Relaxed point defects in Al4C2SeS (I-4)

Each is one defect in a periodic cell, named by the atoms that it adds and removes. Nearby atoms may have rearranged, and its site needn't be the most stable one. Unless it was free, the lattice is the bulk crystal's, which may come from another functional.

Ni in place of one Al atom (Al31C16NiS8Se8, charge -1, atomic moments summing to 1.7 μB), relaxed in r2SCAN:
64
Lattice="-10.1978 0 0 0 -10.1978 0 -5.0989 -5.0989 9.7406" pbc="T T T"
Se -7.693 -7.662 0.036
Se -2.535 -2.545 0.001
C -5.094 -0.008 0.002
Al -4.235 -8.95 1.233
Al -5.972 -6.37 1.21
Al -0.842 -6.355 1.214
Al -4.225 -3.861 1.24
Al -9.332 -3.846 1.23
Al -0.816 -1.214 1.244
Ni -9.353 -8.921 1.313
Al -5.95 -1.251 1.264
S -7.596 -10.257 2.416
S -2.552 -10.196 2.433
C -5.099 -7.652 2.428
S -7.636 -5.096 2.428
S -2.554 -5.092 2.424
C -10.185 -2.55 2.435
C -5.078 -2.566 2.436
C -10.252 -7.58 2.462
Al -8.861 -11.875 3.605
Al -3.788 -11.891 3.626
Al -11.509 -8.494 3.625
Al -6.42 -8.543 3.59
Al -8.9 -6.791 3.608
Al -3.798 -6.788 3.622
Al -11.492 -3.41 3.621
Al -6.393 -3.41 3.624
C -7.646 -7.659 4.85
Se -10.192 -10.202 4.852
Se -5.09 -10.198 4.865
C -2.559 -7.646 4.88
Se -10.194 -5.096 4.872
Se -5.095 -5.101 4.869
C -12.737 -2.551 4.871
C -7.642 -2.558 4.872
Al -11.874 -11.498 6.107
Al -6.779 -11.503 6.103
Al -8.507 -8.907 6.091
Al -3.413 -8.902 6.113
Al -11.887 -6.396 6.112
Al -6.79 -6.41 6.096
Al -8.509 -3.803 6.108
Al -3.403 -3.794 6.116
S -10.194 -12.748 7.304
S -5.095 -12.742 7.296
C -12.74 -10.203 7.303
C -7.645 -10.201 7.297
S -10.193 -7.653 7.294
S -5.096 -7.653 7.291
C -12.737 -5.094 7.31
C -7.652 -5.111 7.292
Al -6.338 -14.453 8.491
Al -11.465 -14.421 8.534
Al -14.031 -11.075 8.509
Al -8.945 -11.063 8.493
Al -11.44 -9.343 8.497
Al -6.338 -9.332 8.486
Al -8.948 -5.962 8.497
Al -14.049 -5.939 8.509
Se -7.647 -12.752 9.727
C -10.189 -10.203 9.735
C -5.09 -10.189 9.725
Se -12.733 -7.651 9.727
C -5.103 -5.101 9.716

Ni in place of one Al atom (Al31C16NiS8Se8, charge +1, atomic moments summing to 1.6 μB), loosely relaxed in r2SCAN:
64
Lattice="-10.1978 0 0 0 -10.1978 0 -5.0989 -5.0989 9.7406" pbc="T T T"
Se -7.673 -7.667 0.02
Se -7.654 -2.543 0.005
Se -2.527 -2.529 0.011
C -10.216 -10.122 0.06
Al -4.245 -8.952 1.233
Al -0.88 -6.354 1.166
Al -5.948 -6.349 1.237
Al -4.227 -3.852 1.24
Al -9.349 -3.846 1.232
Al -5.951 -1.253 1.232
Ni -9.239 -8.965 1.283
Al -0.865 -1.216 1.324
S -7.656 -10.202 2.418
S -2.566 -10.201 2.445
C -10.235 -7.718 2.366
C -5.089 -7.651 2.427
S -7.654 -5.114 2.414
S -2.536 -5.118 2.422
C -10.192 -2.555 2.444
C -5.101 -2.557 2.431
Al -8.893 -11.89 3.629
Al -3.806 -11.902 3.636
Al -11.53 -8.572 3.641
Al -6.375 -8.518 3.623
Al -8.846 -6.821 3.583
Al -3.792 -6.788 3.622
Al -11.5 -3.42 3.62
Al -6.397 -3.415 3.628
Se -10.196 -5.149 4.821
Se -10.192 -10.202 4.874
Se -5.097 -10.199 4.878
C -7.633 -7.662 4.856
C -12.746 -7.649 4.873
Se -5.094 -5.105 4.861
C -12.742 -2.558 4.862
C -7.643 -2.553 4.867
Al -11.887 -11.507 6.105
Al -6.787 -11.496 6.107
Al -8.507 -8.892 6.106
Al -3.408 -8.896 6.12
Al -11.873 -6.407 6.111
Al -6.776 -6.398 6.099
Al -8.506 -3.809 6.09
Al -3.407 -3.799 6.099
S -10.201 -12.756 7.292
S -5.092 -12.746 7.298
C -12.744 -10.205 7.304
C -7.642 -10.188 7.299
S -10.189 -7.647 7.308
S -5.091 -7.6 7.338
C -12.728 -5.082 7.301
C -7.644 -5.103 7.298
Al -11.423 -14.432 8.498
Al -6.365 -14.37 8.474
Al -14.049 -11.061 8.498
Al -8.95 -11.049 8.479
Al -11.447 -9.332 8.491
Al -6.349 -9.321 8.499
Al -8.938 -5.965 8.504
Al -13.999 -5.924 8.518
Se -7.669 -12.746 9.727
C -10.196 -10.196 9.728
C -5.096 -10.19 9.725
C -10.188 -5.103 9.738

Ni in place of one Al atom (Al31C16NiS8Se8, charge +3), loosely relaxed in r2SCAN:
64
Lattice="-10.1978 0 0 0 -10.1978 0 -5.0989 -5.0989 9.7406" pbc="T T T"
Se -7.744 -7.674 0.049
Se -7.663 -2.537 0.001
Se -2.523 -2.508 0.01
C -10.163 -10.088 0.075
Al -0.894 -6.325 1.148
Al -4.254 -8.939 1.228
Al -9.349 -3.835 1.23
Al -4.237 -3.844 1.24
Al -5.956 -1.245 1.203
Ni -9.253 -8.957 1.275
Al -5.956 -6.331 1.272
Al -0.862 -1.217 1.345
C -10.173 -7.724 2.345
S -7.716 -10.159 2.385
S -2.562 -10.188 2.424
C -5.094 -7.643 2.425
S -7.656 -5.095 2.416
S -2.535 -5.12 2.415
C -10.195 -2.557 2.443
C -5.114 -2.542 2.426
Al -8.927 -11.896 3.642
Al -3.811 -11.878 3.626
Al -11.522 -8.607 3.638
Al -6.382 -8.483 3.627
Al -8.827 -6.763 3.61
Al -3.792 -6.778 3.615
Al -11.508 -3.418 3.613
Al -6.405 -3.399 3.629
Se -10.203 -5.133 4.831
C -2.551 -2.548 4.845
C -7.649 -12.73 4.866
Se -10.19 -10.197 4.88
Se -5.119 -10.191 4.85
C -12.732 -7.646 4.854
C -7.638 -7.646 4.864
Se -5.097 -5.094 4.852
Al -11.892 -11.502 6.095
Al -6.795 -11.478 6.107
Al -8.515 -8.875 6.118
Al -3.42 -8.898 6.098
Al -11.864 -6.406 6.106
Al -6.774 -6.38 6.1
Al -8.514 -3.791 6.097
Al -3.416 -3.787 6.082
S -10.228 -12.746 7.305
S -5.087 -12.723 7.279
C -12.75 -10.202 7.293
C -7.652 -10.182 7.303
S -10.195 -7.64 7.315
S -5.094 -7.599 7.321
C -12.741 -5.076 7.287
C -7.637 -5.084 7.301
Al -6.346 -14.325 8.449
Al -11.433 -14.442 8.488
Al -8.961 -11.051 8.474
Al -14.083 -11.036 8.479
Al -11.459 -9.319 8.485
Al -6.364 -9.306 8.497
Al -13.999 -5.965 8.472
Al -8.935 -5.944 8.504
C -10.197 -15.285 9.731
Se -7.657 -12.745 9.73
C -10.214 -10.2 9.723
C -5.099 -10.17 9.722

Ni in place of one Al atom (Al31C16NiS8Se8, charge -3), loosely relaxed in r2SCAN:
64
Lattice="-10.1978 0 0 0 -10.1978 0 -5.0989 -5.0989 9.7406" pbc="T T T"
Se -7.679 -7.666 0.032
Se -2.537 -2.535 0.033
C -5.102 -0.012 0.007
Al -4.232 -8.957 1.236
Al -0.782 -6.452 1.204
Al -5.983 -6.371 1.178
Al -9.357 -3.84 1.233
Al -4.218 -3.847 1.229
Ni -9.331 -9.003 1.341
Al -5.983 -1.233 1.288
Al -10.862 -1.013 1.339
S -7.636 -10.233 2.414
C -5.103 -7.647 2.414
S -7.643 -5.104 2.427
S -2.564 -5.086 2.423
C -5.095 -2.568 2.436
C -10.172 -2.523 2.441
S -2.562 -10.193 2.456
C -10.265 -7.637 2.502
Al -6.452 -8.55 3.548
Al -8.844 -11.85 3.609
Al -3.793 -11.891 3.615
Al -11.516 -8.484 3.64
Al -8.907 -6.871 3.581
Al -3.792 -6.788 3.605
Al -11.486 -3.397 3.606
Al -6.405 -3.419 3.62
C -12.738 -12.743 4.865
Se -10.198 -10.201 4.879
Se -5.093 -10.199 4.857
C -7.636 -7.673 4.852
C -2.58 -7.641 4.894
Se -10.197 -5.086 4.855
Se -5.097 -5.102 4.875
C -7.637 -2.555 4.877
Al -11.875 -11.498 6.113
Al -6.771 -11.503 6.107
Al -8.5 -8.908 6.097
Al -3.431 -8.897 6.118
Al -11.88 -6.389 6.097
Al -6.797 -6.424 6.097
Al -8.527 -3.8 6.097
Al -3.398 -3.785 6.117
S -10.186 -12.744 7.311
S -5.093 -12.735 7.287
C -12.744 -10.199 7.299
C -7.638 -10.203 7.303
S -10.191 -7.652 7.295
S -5.113 -7.682 7.293
C -12.717 -5.087 7.294
C -7.679 -5.119 7.273
Al -6.346 -14.477 8.463
Al -14.01 -11.089 8.521
Al -8.94 -11.063 8.495
Al -11.445 -9.336 8.492
Al -6.352 -9.326 8.517
Al -8.939 -5.977 8.516
Al -14.044 -5.912 8.492
Al -11.482 -14.408 8.551
C -5.106 -5.091 9.632
Se -7.644 -12.764 9.711
C -15.287 -10.21 9.732
C -10.188 -10.192 9.724
Se -12.744 -7.648 9.723

Ni in place of one Al atom (Al31C16NiS8Se8, charge -2, atomic moments summing to 1 μB), relaxed in r2SCAN:
64
Lattice="-10.1978 0 0 0 -10.1978 0 -5.0989 -5.0989 9.7406" pbc="T T T"
Se -7.684 -7.671 0.029
Se -2.521 -2.533 0.033
C -5.098 -0.005 0
Al -4.234 -8.95 1.232
Al -5.982 -6.378 1.178
Al -0.809 -6.381 1.227
Al -9.338 -3.837 1.232
Al -4.22 -3.848 1.223
Al -5.967 -1.238 1.268
Al -0.725 -1.101 1.306
Ni -9.442 -9.039 1.396
S -7.632 -10.235 2.405
S -2.567 -10.191 2.446
C -5.103 -7.647 2.419
S -7.634 -5.094 2.425
S -2.554 -5.088 2.421
C -5.088 -2.565 2.431
C -10.172 -2.539 2.445
C -10.262 -7.582 2.509
Al -8.854 -11.856 3.612
Al -3.792 -11.887 3.617
Al -11.502 -8.498 3.635
Al -6.437 -8.542 3.569
Al -8.914 -6.807 3.609
Al -3.795 -6.789 3.613
Al -11.487 -3.401 3.614
Al -6.399 -3.412 3.618
C -12.737 -12.743 4.866
Se -10.195 -10.202 4.872
Se -5.097 -10.196 4.851
C -7.647 -7.663 4.85
C -2.57 -7.648 4.883
Se -10.188 -5.08 4.868
Se -5.097 -5.102 4.87
C -7.637 -2.554 4.875
Al -11.873 -11.497 6.113
Al -6.768 -11.502 6.106
Al -8.504 -8.907 6.098
Al -3.424 -8.902 6.109
Al -11.881 -6.392 6.096
Al -6.794 -6.415 6.094
Al -8.512 -3.798 6.106
Al -3.399 -3.791 6.112
S -10.179 -12.745 7.3
S -5.09 -12.741 7.292
C -12.745 -10.198 7.299
C -7.636 -10.2 7.3
S -5.105 -7.673 7.277
S -10.194 -7.649 7.29
C -12.723 -5.093 7.294
C -7.665 -5.117 7.284
Al -6.334 -14.479 8.477
Al -11.474 -14.405 8.538
Al -14.013 -11.087 8.522
Al -8.938 -11.062 8.495
Al -11.437 -9.346 8.491
Al -6.344 -9.326 8.506
Al -8.94 -5.973 8.513
Al -14.049 -5.94 8.476
C -5.106 -5.143 9.645
Se -7.638 -12.757 9.72
C -15.282 -10.194 9.731
C -10.184 -10.199 9.728
Se -12.733 -7.649 9.717

Ni in place of one Al atom (Al31C16NiS8Se8, atomic moments summing to 2.3 μB), loosely relaxed in r2SCAN:
64
Lattice="-10.1978 0 0 0 -10.1978 0 -5.0989 -5.0989 9.7406" pbc="T T T"
Se -7.668 -7.657 0.018
Se -2.54 -2.54 0.006
Al -4.238 -8.951 1.235
Al -5.961 -6.354 1.233
Al -0.849 -6.362 1.204
Al -4.234 -3.852 1.239
Al -9.34 -3.849 1.235
Al -5.962 -1.244 1.24
Ni -9.277 -8.974 1.261
Al -0.844 -1.22 1.275
S -7.652 -10.202 2.426
S -2.547 -10.197 2.439
C -10.208 -7.664 2.422
C -5.093 -7.651 2.429
S -7.646 -5.1 2.43
S -2.543 -5.106 2.429
C -5.1 -2.552 2.431
C -10.189 -2.55 2.438
Al -8.888 -11.882 3.626
Al -3.799 -11.891 3.627
Al -11.5 -8.532 3.635
Al -6.398 -8.52 3.613
Al -8.878 -6.803 3.609
Al -3.793 -6.788 3.623
Al -11.496 -3.414 3.621
Al -6.397 -3.412 3.627
Se -10.199 -5.115 4.85
Se -10.193 -10.204 4.874
Se -5.099 -10.201 4.868
C -7.639 -7.656 4.86
C -12.745 -7.649 4.872
Se -5.095 -5.102 4.867
C -7.643 -2.551 4.87
C -2.544 -2.552 4.862
Al -11.883 -11.504 6.106
Al -6.784 -11.498 6.107
Al -8.506 -8.896 6.104
Al -3.411 -8.899 6.11
Al -11.877 -6.401 6.107
Al -6.782 -6.402 6.1
Al -8.511 -3.804 6.097
Al -3.405 -3.798 6.101
S -10.199 -12.751 7.301
S -5.093 -12.746 7.298
C -12.744 -10.204 7.301
C -7.644 -10.195 7.301
S -10.192 -7.649 7.304
S -5.094 -7.635 7.311
C -12.735 -5.091 7.299
C -7.648 -5.103 7.295
Al -11.447 -14.429 8.509
Al -6.348 -14.413 8.479
Al -14.043 -11.066 8.503
Al -8.948 -11.057 8.49
Al -11.445 -9.338 8.493
Al -6.347 -9.329 8.499
Al -8.944 -5.961 8.5
Al -14.029 -5.945 8.496
C -5.104 -15.278 9.739
Se -7.652 -12.749 9.732
C -10.196 -10.199 9.733
C -5.094 -10.193 9.731
Se -12.749 -7.649 9.736
C -10.192 -5.1 9.739

Ni in place of one Al atom (Al31C16NiS8Se8, charge +2, atomic moments summing to 0.9 μB), loosely relaxed in r2SCAN:
64
Lattice="-10.1978 0 0 0 -10.1978 0 -5.0989 -5.0989 9.7406" pbc="T T T"
Se -7.744 -7.679 0.043
Se -7.654 -2.548 0.006
Se -2.516 -2.513 0.013
C -5.095 -0.003 0.003
C -10.183 -10.105 0.052
Al -4.247 -8.95 1.232
Al -0.883 -6.333 1.154
Al -4.231 -3.855 1.25
Al -9.347 -3.845 1.229
Al -5.956 -1.255 1.231
Ni -9.266 -8.963 1.272
Al -5.952 -6.343 1.268
Al -0.847 -1.221 1.342
S -7.685 -10.19 2.41
S -2.554 -10.199 2.433
C -10.196 -7.7 2.352
C -5.093 -7.655 2.429
S -7.656 -5.108 2.419
S -2.531 -5.122 2.42
C -10.183 -2.562 2.448
C -5.105 -2.555 2.432
Al -8.896 -11.896 3.638
Al -3.805 -11.902 3.634
Al -11.507 -8.608 3.638
Al -6.38 -8.513 3.628
Al -8.831 -6.793 3.606
Al -3.787 -6.79 3.614
Al -11.5 -3.422 3.619
Al -6.395 -3.414 3.637
Se -10.199 -5.142 4.831
Se -10.185 -10.21 4.886
Se -5.101 -10.2 4.867
C -12.727 -7.653 4.857
C -7.633 -7.659 4.864
Se -5.09 -5.108 4.858
C -7.645 -2.552 4.874
C -2.543 -2.559 4.856
Al -11.887 -11.517 6.106
Al -6.792 -11.49 6.108
Al -8.51 -8.887 6.115
Al -3.402 -8.911 6.102
Al -11.862 -6.415 6.109
Al -6.772 -6.395 6.103
Al -8.506 -3.807 6.101
Al -3.407 -3.801 6.088
S -10.221 -12.759 7.315
S -5.089 -12.737 7.283
C -12.741 -10.212 7.302
C -7.649 -10.188 7.303
S -10.188 -7.645 7.317
S -5.086 -7.608 7.321
C -12.734 -5.087 7.295
C -7.637 -5.1 7.305
Al -11.432 -14.455 8.501
Al -6.351 -14.342 8.454
Al -8.952 -11.059 8.482
Al -14.074 -11.046 8.48
Al -11.45 -9.331 8.488
Al -6.358 -9.315 8.496
Al -13.997 -5.968 8.488
Al -8.936 -5.957 8.511
Se -7.661 -12.748 9.732
C -10.205 -10.203 9.73
C -5.099 -10.176 9.718

Cr in place of one Al atom (Al31C16CrS8Se8, charge +3), loosely relaxed in r2SCAN:
64
Lattice="-10.1978 0 0 0 -10.1978 0 -5.0989 -5.0989 9.7406" pbc="T T T"
Se -7.703 -7.699 0.029
Se -2.573 -7.658 0.001
Se -7.663 -2.544 0.017
Se -2.514 -2.513 0.014
C -10.112 -10.042 0.108
Cr -9.199 -8.962 1.248
Al -4.267 -8.95 1.233
Al -0.913 -6.353 1.157
Al -9.351 -3.852 1.239
Al -4.223 -3.852 1.236
Al -5.924 -1.295 1.193
Al -5.931 -6.3 1.279
Al -0.896 -1.223 1.343
C -10.116 -7.802 2.307
S -2.564 -10.188 2.426
S -7.714 -10.133 2.392
C -5.107 -7.649 2.425
S -7.661 -5.113 2.415
S -2.524 -5.137 2.424
C -10.202 -2.557 2.438
C -5.1 -2.558 2.43
Al -3.811 -11.902 3.638
Al -11.537 -8.608 3.638
Al -8.816 -6.782 3.628
Al -3.796 -6.78 3.626
Al -11.514 -3.429 3.623
Al -6.397 -3.413 3.629
Al -8.945 -11.933 3.675
Al -6.363 -8.48 3.671
C -12.732 -7.658 4.846
Se -10.191 -5.145 4.82
C -7.641 -12.743 4.868
Se -10.189 -10.195 4.877
Se -5.107 -10.201 4.865
C -7.633 -7.653 4.887
Se -5.099 -5.103 4.858
C -2.549 -2.557 4.857
Al -11.896 -11.512 6.1
Al -6.796 -11.484 6.11
Al -8.508 -8.886 6.128
Al -3.408 -8.901 6.109
Al -11.866 -6.416 6.098
Al -6.767 -6.391 6.116
Al -8.506 -3.807 6.1
Al -3.41 -3.807 6.082
S -10.213 -12.758 7.3
S -5.088 -12.75 7.302
C -12.743 -10.207 7.304
C -7.649 -10.191 7.31
S -10.195 -7.648 7.312
S -5.083 -7.608 7.339
C -12.733 -5.094 7.278
C -7.634 -5.096 7.317
Al -11.409 -14.464 8.45
Al -6.372 -14.342 8.468
Al -8.96 -11.05 8.48
Al -14.094 -11.021 8.458
Al -11.45 -9.33 8.493
Al -6.364 -9.324 8.504
Al -13.977 -5.973 8.478
Al -8.942 -5.971 8.495
C -10.201 -10.194 9.731
C -5.102 -10.196 9.738
C -10.201 -5.1 9.734

Cr in place of one Al atom (Al31C16CrS8Se8, charge +1, atomic moments summing to 1.8 μB), loosely relaxed in r2SCAN:
64
Lattice="-10.1978 0 0 0 -10.1978 0 -5.0989 -5.0989 9.7406" pbc="T T T"
Se -7.666 -7.657 0.01
Se -7.655 -2.548 0.001
Se -2.535 -2.534 0.007
C -10.177 -10.125 0.052
Al -4.248 -8.951 1.234
Al -0.872 -6.351 1.187
Al -4.231 -3.855 1.239
Al -9.345 -3.85 1.234
Al -5.941 -1.265 1.216
Cr -9.237 -8.977 1.261
Al -5.947 -6.336 1.255
Al -0.875 -1.238 1.295
S -7.648 -10.199 2.432
S -2.559 -10.2 2.437
C -10.184 -7.713 2.369
C -5.091 -7.648 2.431
S -7.654 -5.104 2.425
S -2.533 -5.117 2.426
C -10.198 -2.557 2.439
C -5.1 -2.556 2.43
Al -8.911 -11.905 3.642
Al -3.805 -11.896 3.632
Al -11.51 -8.56 3.631
Al -6.377 -8.495 3.64
Al -8.868 -6.791 3.612
Al -3.788 -6.788 3.623
Al -11.502 -3.423 3.625
Al -6.398 -3.413 3.627
Se -10.196 -5.126 4.847
Se -10.192 -10.203 4.873
Se -5.101 -10.198 4.87
C -12.735 -7.654 4.861
C -7.642 -7.649 4.866
Se -5.096 -5.103 4.861
C -7.643 -2.551 4.87
C -2.548 -2.556 4.862
Al -11.889 -11.508 6.105
Al -6.792 -11.492 6.106
Al -8.508 -8.889 6.11
Al -3.406 -8.898 6.108
Al -11.875 -6.408 6.105
Al -6.779 -6.394 6.105
Al -8.507 -3.806 6.1
Al -3.408 -3.803 6.096
S -10.206 -12.754 7.3
S -5.094 -12.743 7.297
C -12.744 -10.204 7.301
C -7.648 -10.192 7.302
S -10.192 -7.648 7.308
S -5.093 -7.621 7.321
C -12.74 -5.096 7.295
C -7.637 -5.097 7.306
Al -11.431 -14.448 8.485
Al -6.352 -14.382 8.479
Al -8.954 -11.053 8.486
Al -14.064 -11.047 8.485
Al -11.448 -9.335 8.493
Al -6.354 -9.326 8.498
Al -14.021 -5.955 8.493
Al -8.939 -5.96 8.498
Se -7.662 -12.746 9.732
C -10.2 -10.197 9.734
C -5.1 -10.19 9.729
C -10.192 -5.102 9.734

Cr in place of one Al atom (Al31C16CrS8Se8, charge -1, atomic moments summing to 3.1 μB), loosely relaxed in r2SCAN:
64
Lattice="-10.1978 0 0 0 -10.1978 0 -5.0989 -5.0989 9.7406" pbc="T T T"
Se -2.548 -2.554 0.006
Al -4.231 -8.951 1.232
Al -5.969 -6.361 1.205
Al -0.844 -6.333 1.234
Al -4.23 -3.856 1.234
Al -9.332 -3.848 1.231
Al -5.951 -1.257 1.248
Al -0.818 -1.229 1.242
Cr -9.344 -8.953 1.32
S -7.595 -10.263 2.447
S -2.543 -10.197 2.443
C -5.105 -7.651 2.421
S -7.639 -5.098 2.43
S -2.565 -5.087 2.434
C -10.186 -2.555 2.437
C -5.086 -2.565 2.433
C -10.26 -7.562 2.503
Al -8.875 -11.883 3.618
Al -3.79 -11.89 3.62
Al -6.421 -8.527 3.599
Al -8.916 -6.776 3.641
Al -3.807 -6.789 3.621
Al -11.492 -3.411 3.625
Al -6.395 -3.411 3.625
Al -11.501 -8.49 3.656
Se -10.192 -10.198 4.867
Se -5.095 -10.208 4.86
C -7.648 -7.652 4.859
C -2.573 -7.643 4.88
Se -10.2 -5.072 4.894
Se -5.1 -5.1 4.871
C -7.641 -2.556 4.872
C -12.74 -2.55 4.869
Al -11.876 -11.5 6.108
Al -6.78 -11.501 6.104
Al -8.504 -8.9 6.1
Al -3.422 -8.903 6.104
Al -11.883 -6.398 6.103
Al -6.787 -6.41 6.103
Al -8.507 -3.795 6.112
Al -3.402 -3.796 6.112
S -10.179 -12.74 7.301
S -5.094 -12.744 7.298
C -12.742 -10.195 7.292
C -7.643 -10.199 7.298
S -10.192 -7.652 7.298
S -5.108 -7.68 7.277
C -12.735 -5.1 7.299
C -7.654 -5.109 7.293
Al -6.329 -14.46 8.479
Al -11.454 -14.428 8.511
Al -14.03 -11.064 8.499
Al -8.94 -11.062 8.496
Al -11.444 -9.339 8.491
Al -6.345 -9.331 8.494
Al -14.05 -5.97 8.472
Al -8.941 -5.965 8.503
Se -12.729 -12.735 9.696
Se -7.637 -12.748 9.729
C -15.287 -10.189 9.725
C -10.189 -10.196 9.728
Se -12.737 -7.654 9.728
C -10.193 -5.104 9.738
C -5.094 -5.142 9.687

Cr in place of one Al atom (Al31C16CrS8Se8, charge -3, atomic moments summing to 3.3 μB), loosely relaxed in r2SCAN:
64
Lattice="-10.1978 0 0 0 -10.1978 0 -5.0989 -5.0989 9.7406" pbc="T T T"
Se -2.544 -2.548 0.015
C -5.094 -0.01 0
Al -4.227 -8.951 1.233
Al -5.963 -6.351 1.201
Al -0.847 -6.371 1.226
Al -4.212 -3.851 1.234
Al -9.337 -3.85 1.233
Cr -9.283 -8.971 1.328
Al -5.947 -1.263 1.26
Al -0.798 -1.171 1.264
S -2.557 -10.197 2.45
C -5.098 -7.644 2.414
S -7.633 -5.099 2.432
S -2.568 -5.083 2.431
C -10.191 -2.552 2.431
C -5.077 -2.572 2.434
S -7.545 -10.301 2.481
C -10.292 -7.564 2.51
Al -8.861 -11.894 3.602
Al -3.781 -11.895 3.615
Al -11.53 -8.47 3.638
Al -6.449 -8.511 3.562
Al -8.89 -6.834 3.589
Al -3.79 -6.794 3.607
Al -11.5 -3.403 3.616
Al -6.404 -3.404 3.612
C -12.738 -12.744 4.87
Se -10.196 -10.203 4.869
Se -5.091 -10.198 4.868
C -7.642 -7.661 4.861
C -2.582 -7.639 4.892
Se -10.199 -5.081 4.879
Se -5.098 -5.099 4.88
C -7.64 -2.561 4.871
Al -11.89 -11.504 6.121
Al -6.792 -11.51 6.107
Al -8.492 -8.894 6.106
Al -3.417 -8.89 6.122
Al -11.897 -6.399 6.108
Al -6.808 -6.424 6.11
Al -8.509 -3.789 6.109
Al -3.389 -3.779 6.125
S -10.179 -12.741 7.302
S -5.095 -12.738 7.296
C -12.743 -10.192 7.302
C -7.642 -10.202 7.302
S -10.195 -7.653 7.299
S -5.11 -7.679 7.29
C -12.73 -5.094 7.303
C -7.674 -5.113 7.282
Al -6.353 -14.468 8.468
Al -11.465 -14.421 8.523
Al -14.027 -11.071 8.503
Al -8.938 -11.067 8.491
Al -11.449 -9.331 8.496
Al -6.352 -9.326 8.498
Al -8.942 -5.974 8.499
Al -14.05 -5.943 8.485
Se -7.646 -12.757 9.722
Se -12.7 -12.71 9.705
C -10.18 -10.185 9.726
C -5.095 -10.197 9.728
Se -12.738 -7.651 9.733
C -5.136 -5.145 9.653

Cr in place of one Al atom (Al31C16CrS8Se8, charge -2, atomic moments summing to 3.4 μB), loosely relaxed in r2SCAN:
64
Lattice="-10.1978 0 0 0 -10.1978 0 -5.0989 -5.0989 9.7406" pbc="T T T"
Se -2.544 -2.548 0.011
Al -4.231 -8.952 1.234
Al -5.957 -6.351 1.202
Al -0.843 -6.371 1.225
Al -9.343 -3.85 1.234
Al -4.217 -3.849 1.233
Cr -9.298 -8.973 1.317
Al -5.944 -1.26 1.259
Al -0.799 -1.174 1.265
S -2.56 -10.198 2.449
C -5.096 -7.644 2.42
S -7.633 -5.097 2.432
S -2.569 -5.081 2.428
C -10.19 -2.551 2.437
C -5.079 -2.571 2.438
S -7.547 -10.293 2.475
C -10.286 -7.563 2.512
Al -8.871 -11.88 3.612
Al -3.791 -11.888 3.625
Al -11.522 -8.476 3.643
Al -6.432 -8.522 3.578
Al -8.905 -6.816 3.609
Al -3.795 -6.787 3.618
Al -11.495 -3.41 3.622
Al -6.397 -3.411 3.622
C -12.739 -12.745 4.872
Se -10.197 -10.2 4.867
Se -5.09 -10.197 4.869
C -7.642 -7.659 4.86
C -2.579 -7.64 4.894
Se -10.201 -5.08 4.878
Se -5.098 -5.099 4.876
C -7.642 -2.558 4.871
Al -11.877 -11.497 6.112
Al -6.779 -11.503 6.101
Al -8.503 -8.902 6.096
Al -3.423 -8.897 6.117
Al -11.886 -6.394 6.106
Al -6.794 -6.415 6.102
Al -8.52 -3.798 6.1
Al -3.401 -3.789 6.118
S -10.18 -12.741 7.3
S -5.094 -12.74 7.297
C -12.742 -10.194 7.299
C -7.642 -10.202 7.296
S -10.195 -7.655 7.296
S -5.111 -7.68 7.286
C -12.731 -5.094 7.301
C -7.674 -5.113 7.277
Al -6.351 -14.474 8.469
Al -11.459 -14.425 8.523
Al -14.027 -11.068 8.507
Al -8.939 -11.063 8.493
Al -11.444 -9.336 8.496
Al -6.349 -9.33 8.498
Al -8.943 -5.972 8.5
Al -14.055 -5.946 8.483
Se -7.647 -12.758 9.717
Se -12.699 -12.711 9.707
C -10.179 -10.186 9.727
C -5.095 -10.197 9.728
Se -12.74 -7.652 9.728
C -5.14 -5.152 9.654
C -10.191 -5.109 9.739

Cr in place of one Al atom (Al31C16CrS8Se8, atomic moments summing to 2.5 μB), loosely relaxed in r2SCAN:
64
Lattice="-10.1978 0 0 0 -10.1978 0 -5.0989 -5.0989 9.7406" pbc="T T T"
C -10.198 -10.188 0.009
Se -7.658 -7.606 0.007
Se -2.542 -2.542 0
C -5.095 -0.004 0
Al -4.236 -8.952 1.234
Al -5.951 -6.341 1.237
Al -0.862 -6.329 1.197
Al -4.224 -3.858 1.237
Al -9.333 -3.849 1.23
Al -5.938 -1.268 1.239
Cr -9.3 -8.952 1.276
Al -0.846 -1.254 1.262
S -7.596 -10.281 2.443
S -2.546 -10.202 2.438
C -5.096 -7.652 2.428
C -10.226 -7.622 2.412
S -7.642 -5.092 2.434
S -2.55 -5.098 2.429
C -10.189 -2.564 2.441
C -5.083 -2.567 2.435
Al -8.881 -11.903 3.628
Al -3.794 -11.896 3.629
Al -11.508 -8.518 3.63
Al -6.401 -8.523 3.611
Al -8.889 -6.776 3.614
Al -3.794 -6.788 3.619
Al -11.499 -3.418 3.624
Al -6.39 -3.409 3.633
Se -10.195 -10.204 4.859
Se -5.096 -10.202 4.869
C -7.647 -7.652 4.851
C -2.549 -7.644 4.869
Se -10.204 -5.107 4.867
Se -5.093 -5.103 4.869
C -12.742 -2.557 4.869
C -7.643 -2.562 4.88
Al -11.884 -11.503 6.106
Al -6.787 -11.499 6.107
Al -8.509 -8.895 6.096
Al -3.408 -8.897 6.102
Al -11.885 -6.401 6.114
Al -6.787 -6.403 6.097
Al -8.512 -3.805 6.11
Al -3.407 -3.797 6.112
S -10.206 -12.751 7.309
S -5.095 -12.743 7.303
C -12.741 -10.195 7.292
C -7.649 -10.194 7.295
S -10.191 -7.649 7.302
S -5.098 -7.641 7.299
C -12.748 -5.098 7.312
C -7.648 -5.106 7.298
Al -11.455 -14.433 8.517
Al -6.347 -14.421 8.481
Al -8.946 -11.058 8.491
Al -14.045 -11.045 8.489
Al -11.442 -9.339 8.491
Al -6.352 -9.324 8.49
Al -14.044 -5.969 8.5
Al -8.944 -5.96 8.5
Se -7.651 -12.748 9.731
C -10.19 -10.196 9.731
C -5.096 -10.178 9.718
Se -12.737 -7.657 9.734
